Relaxed crystal structures

Mg3Cd2O5 (P63/mmc), relaxed in r2SCAN:
{"group": "P6_3/mmc", "cell": {"a": 3.087, "c": 26.391}, "sites": [["Mg", "2c", "1/3", "2/3", 0.25], ["Mg", "4e", 0, 0, 0.1555], ["Cd", "4f", "1/3", "2/3", 0.5553], ["O", "2a", 0, 0, 0], ["O", "4f", "1/3", "2/3", 0.112], ["O", "4f", "1/3", "2/3", 0.7009]]}

Mg3Cd2O5 (R-3m), relaxed in r2SCAN:
{"group": "R-3m", "cell": {"a": 3.103, "c": 38.846}, "sites": [["Mg", "3a", 0, 0, 0], ["Mg", "6c", 0, 0, 0.1975], ["Cd", "6c", 0, 0, 0.4013], ["O", "6c", 0, 0, 0.3037], ["O", "6c", 0, 0, 0.1063], ["O", "3b", 0, 0, 0.5]]}

Mg3Cd2O5 (P4/nmm), relaxed in r2SCAN:
{"group": "P4/nmm", "origin": 2, "cell": {"a": 3.152, "c": 88.899}, "sites": [["Mg", "2c", 0.25, 0.25, 0.0115], ["Mg", "2c", 0.25, 0.25, 0.9656], ["Mg", "2c", 0.25, 0.25, 0.0573], ["Mg", "2c", 0.25, 0.25, 0.9198], ["Mg", "2c", 0.25, 0.25, 0.1031], ["Mg", "2c", 0.25, 0.25, 0.874], ["Mg", "2c", 0.25, 0.25, 0.1489], ["Mg", "2c", 0.25, 0.25, 0.8282], ["Mg", "2c", 0.25, 0.25, 0.1947], ["Mg", "2c", 0.25, 0.25, 0.7824], ["Mg", "2c", 0.25, 0.25, 0.2404], ["Mg", "2c", 0.25, 0.25, 0.7364], ["Cd", "2c", 0.25, 0.25, 0.2894], ["Cd", "2c", 0.25, 0.25, 0.6829], ["Cd", "2c", 0.25, 0.25, 0.3453], ["Cd", "2c", 0.25, 0.25, 0.6266], ["Cd", "2c", 0.25, 0.25, 0.4016], ["Cd", "2c", 0.25, 0.25, 0.5703], ["Cd", "2c", 0.25, 0.25, 0.4578], ["Cd", "2c", 0.25, 0.25, 0.5141], ["O", "2c", 0.25, 0.25, 0.9885], ["O", "2c", 0.25, 0.25, 0.0344], ["O", "2c", 0.25, 0.25, 0.9427], ["O", "2c", 0.25, 0.25, 0.0802], ["O", "2c", 0.25, 0.25, 0.8969], ["O", "2c", 0.25, 0.25, 0.126], ["O", "2c", 0.25, 0.25, 0.8511], ["O", "2c", 0.25, 0.25, 0.1718], ["O", "2c", 0.25, 0.25, 0.8053], ["O", "2c", 0.25, 0.25, 0.2176], ["O", "2c", 0.25, 0.25, 0.7595], ["O", "2c", 0.25, 0.25, 0.2633], ["O", "2c", 0.25, 0.25, 0.7118], ["O", "2c", 0.25, 0.25, 0.3172], ["O", "2c", 0.25, 0.25, 0.6548], ["O", "2c", 0.25, 0.25, 0.3734], ["O", "2c", 0.25, 0.25, 0.5985], ["O", "2c", 0.25, 0.25, 0.4296], ["O", "2c", 0.25, 0.25, 0.5422], ["O", "2c", 0.25, 0.25, 0.4859]]}

Mg3Cd2O5 (P21/m), relaxed in r2SCAN:
{"group": "P2_1/m", "cell": {"a": 6.685, "b": 4.361, "c": 30.624, "beta": 87.77}, "sites": [["Mg", "2e", 0.5299, 0.25, 0.249], ["O", "2e", 0.5304, 0.75, 0.2466], ["Mg", "2e", 0.8108, 0.75, 0.2192], ["O", "2e", 0.8136, 0.25, 0.222], ["Mg", "2e", 0.112, 0.25, 0.2092], ["O", "2e", 0.1092, 0.75, 0.2073], ["Mg", "2e", 0.4118, 0.75, 0.1845], ["O", "2e", 0.4129, 0.25, 0.1848], ["Mg", "2e", 0.7207, 0.25, 0.16], ["O", "2e", 0.719, 0.75, 0.159], ["Mg", "2e", 0.026, 0.75, 0.1388], ["O", "2e", 0.026, 0.25, 0.1394], ["Mg", "2e", 0.3258, 0.25, 0.1193], ["O", "2e", 0.3264, 0.75, 0.1191], ["Mg", "2e", 0.6299, 0.75, 0.0963], ["O", "2e", 0.6299, 0.25, 0.0966], ["Mg", "2e", 0.9366, 0.25, 0.0751], ["O", "2e", 0.9363, 0.75, 0.0748], ["Mg", "2e", 0.2399, 0.75, 0.0537], ["O", "2e", 0.2403, 0.25, 0.0538], ["Mg", "2e", 0.5432, 0.25, 0.0323], ["O", "2e", 0.5432, 0.75, 0.0323], ["Mg", "2e", 0.848, 0.75, 0.0107], ["O", "2e", 0.8476, 0.25, 0.0108], ["Cd", "2e", 0.6679, 0.75, 0.3117], ["O", "2e", 0.6519, 0.25, 0.3113], ["Cd", "2e", 0.1918, 0.75, 0.284], ["O", "2e", 0.2355, 0.25, 0.2778], ["Cd", "2e", 0.9019, 0.25, 0.3578], ["O", "2e", 0.9637, 0.75, 0.3454], ["Cd", "2e", 0.3679, 0.25, 0.3521], ["O", "2e", 0.4068, 0.75, 0.3624], ["Cd", "2e", 0.6307, 0.75, 0.4168], ["O", "2e", 0.6566, 0.25, 0.4159], ["Cd", "2e", 0.1378, 0.75, 0.4129], ["O", "2e", 0.1392, 0.25, 0.4131], ["Cd", "2e", 0.8823, 0.25, 0.4719], ["O", "2e", 0.8812, 0.75, 0.4709], ["Cd", "2e", 0.3799, 0.25, 0.4706], ["O", "2e", 0.3786, 0.75, 0.4722]]}

Mg3Cd2O5 (P21/m), relaxed in r2SCAN:
{"group": "P2_1/m", "cell": {"a": 5.116, "b": 3.073, "c": 55.765, "beta": 90.85}, "sites": [["Mg", "2e", 0.25, 0.25, 0], ["O", "2e", 0.5848, 0.25, 0.0217], ["O", "2e", 0.0848, 0.75, 0.0217], ["Mg", "2e", 0.9197, 0.25, 0.0434], ["Mg", "2e", 0.4197, 0.75, 0.0434], ["O", "2e", 0.2545, 0.25, 0.065], ["O", "2e", 0.7545, 0.75, 0.065], ["Mg", "2e", 0.5894, 0.25, 0.0867], ["Mg", "2e", 0.0893, 0.75, 0.0867], ["O", "2e", 0.9242, 0.25, 0.1084], ["O", "2e", 0.4242, 0.75, 0.1084], ["Mg", "2e", 0.2593, 0.25, 0.1301], ["Mg", "2e", 0.7587, 0.75, 0.1301], ["O", "2e", 0.5935, 0.25, 0.1517], ["O", "2e", 0.0942, 0.75, 0.1518], ["Mg", "2e", 0.9285, 0.25, 0.1733], ["Mg", "2e", 0.4288, 0.75, 0.1736], ["O", "2e", 0.2635, 0.25, 0.1953], ["O", "2e", 0.7637, 0.75, 0.1949], ["Mg", "2e", 0.6055, 0.25, 0.2172], ["Mg", "2e", 0.0908, 0.75, 0.2165], ["O", "2e", 0.9343, 0.25, 0.238], ["O", "2e", 0.4385, 0.75, 0.2382], ["Mg", "2e", 0.2565, 0.25, 0.2568], ["Cd", "2e", 0.7585, 0.75, 0.2702], ["O", "2e", 0.189, 0.75, 0.2795], ["Cd", "2e", 0.2476, 0.25, 0.3082], ["O", "2e", 0.6967, 0.25, 0.3018], ["Cd", "2e", 0.7453, 0.75, 0.333], ["O", "2e", 0.1968, 0.75, 0.337], ["Cd", "2e", 0.2499, 0.25, 0.3662], ["O", "2e", 0.7064, 0.25, 0.3637], ["Cd", "2e", 0.7522, 0.75, 0.3942], ["O", "2e", 0.2105, 0.75, 0.3958], ["Cd", "2e", 0.2565, 0.25, 0.4254], ["O", "2e", 0.7177, 0.25, 0.4244], ["Cd", "2e", 0.758, 0.75, 0.4546], ["O", "2e", 0.2254, 0.75, 0.4553], ["Cd", "2e", 0.2541, 0.25, 0.4853], ["O", "2e", 0.7394, 0.25, 0.4847]]}

Mg3Cd2O5 (P21/m), relaxed in r2SCAN:
{"group": "P2_1/m", "cell": {"a": 5.471, "b": 3.105, "c": 12.876, "beta": 82.41}, "sites": [["Mg", "2e", 0.7454, 0.25, -0.0002], ["Mg", "2e", 0.3573, 0.25, 0.1951], ["Cd", "2e", 0.8544, 0.75, 0.1961], ["Cd", "2e", 0.9528, 0.25, 0.398], ["Mg", "2e", 0.452, 0.75, 0.3987], ["O", "2e", 0.0745, 0.25, 0.0886], ["O", "2e", 0.541, 0.75, 0.0951], ["O", "2e", 0.6237, 0.25, 0.3028], ["O", "2e", 0.1855, 0.75, 0.2908], ["O", "2e", 0.2783, 0.25, 0.495]]}

Mg3Cd2O5 (R-3m), relaxed in r2SCAN:
{"group": "R-3m", "cell": {"a": 3.103, "c": 77.691}, "sites": [["Mg", "3a", 0, 0, 0], ["Mg", "6c", 0, 0, 0.6975], ["Mg", "6c", 0, 0, 0.0987], ["Mg", "3b", 0, 0, 0.5], ["Cd", "6c", 0, 0, 0.3981], ["Cd", "6c", 0, 0, 0.7994], ["O", "6c", 0, 0, 0.3487], ["O", "6c", 0, 0, 0.0456], ["O", "6c", 0, 0, 0.7506], ["O", "6c", 0, 0, 0.4469], ["O", "6c", 0, 0, 0.1519]]}

Mg3Cd2O5 (P2/m), relaxed in r2SCAN:
{"group": "P2/m", "cell": {"a": 5.942, "b": 3.091, "c": 48.361, "beta": 88.97}, "sites": [["Mg", "1a", 0, 0, 0], ["Mg", "1d", 0.5, 0, 0], ["O", "2n", 0.25, 0.5, 0], ["O", "2m", 0.9937, 0, 0.043], ["O", "2m", 0.4938, 0, 0.043], ["Mg", "2n", 0.2438, 0.5, 0.043], ["Mg", "2n", 0.7437, 0.5, 0.043], ["Mg", "2m", 0.9876, 0, 0.0859], ["Mg", "2m", 0.4874, 0, 0.0859], ["O", "2n", 0.2375, 0.5, 0.0859], ["O", "2n", 0.7375, 0.5, 0.0859], ["O", "2m", 0.9818, 0, 0.1289], ["O", "2m", 0.4808, 0, 0.1289], ["Mg", "2n", 0.2302, 0.5, 0.1289], ["Mg", "2n", 0.7323, 0.5, 0.1289], ["Mg", "2m", 0.9771, 0, 0.1722], ["Mg", "2m", 0.4728, 0, 0.1715], ["O", "2n", 0.223, 0.5, 0.1722], ["O", "2n", 0.7272, 0.5, 0.1716], ["O", "2m", 0.9625, 0, 0.2159], ["O", "2m", 0.4712, 0, 0.2135], ["Mg", "2n", 0.2389, 0.5, 0.2166], ["Mg", "2n", 0.7056, 0.5, 0.2138], ["Mg", "2m", 0.9911, 0, 0.2559], ["O", "2n", 0.1786, 0.5, 0.2627], ["O", "2m", 0.7091, 0, 0.2748], ["Cd", "2m", 0.3703, 0, 0.2936], ["Cd", "2n", 0.8408, 0.5, 0.3036], ["O", "2m", 0.0522, 0, 0.3252], ["O", "2n", 0.512, 0.5, 0.3284], ["Cd", "2m", 0.6688, 0, 0.3571], ["Cd", "2n", 0.1845, 0.5, 0.3555], ["O", "2m", 0.3407, 0, 0.3858], ["O", "2n", 0.8447, 0.5, 0.3841], ["Cd", "2m", 0.007, 0, 0.4134], ["Cd", "2n", 0.5052, 0.5, 0.4142], ["O", "2m", 0.6727, 0, 0.4423], ["O", "2n", 0.1697, 0.5, 0.4426], ["Cd", "2m", 0.3347, 0, 0.4713], ["Cd", "2n", 0.8361, 0.5, 0.4712], ["O", "1c", 0, 0, 0.5], ["O", "1h", 0.5, 0.5, 0.5]]}

Mg3Cd2O5 (P21/m), no spin, relaxed in r2SCAN:
{"group": "P2_1/m", "cell": {"a": 5.182, "b": 3.066, "c": 27.749, "beta": 91.48}, "sites": [["Mg", "2e", 0.2507, 0.25, 0], ["O", "2e", 0.5876, 0.25, 0.0435], ["O", "2e", 0.0882, 0.75, 0.0435], ["Mg", "2e", 0.9254, 0.25, 0.0866], ["Mg", "2e", 0.426, 0.75, 0.0873], ["O", "2e", 0.2637, 0.25, 0.1309], ["O", "2e", 0.7636, 0.75, 0.13], ["Mg", "2e", 0.609, 0.25, 0.1749], ["Mg", "2e", 0.0937, 0.75, 0.1731], ["O", "2e", 0.941, 0.25, 0.2161], ["O", "2e", 0.4436, 0.75, 0.2172], ["Mg", "2e", 0.2623, 0.25, 0.2545], ["Cd", "2e", 0.7685, 0.75, 0.2801], ["O", "2e", 0.1921, 0.75, 0.3001], ["Cd", "2e", 0.2637, 0.25, 0.3577], ["O", "2e", 0.6997, 0.25, 0.3426], ["Cd", "2e", 0.762, 0.75, 0.4046], ["O", "2e", 0.2053, 0.75, 0.4154], ["Cd", "2e", 0.2557, 0.25, 0.4744], ["O", "2e", 0.7239, 0.25, 0.4653]]}
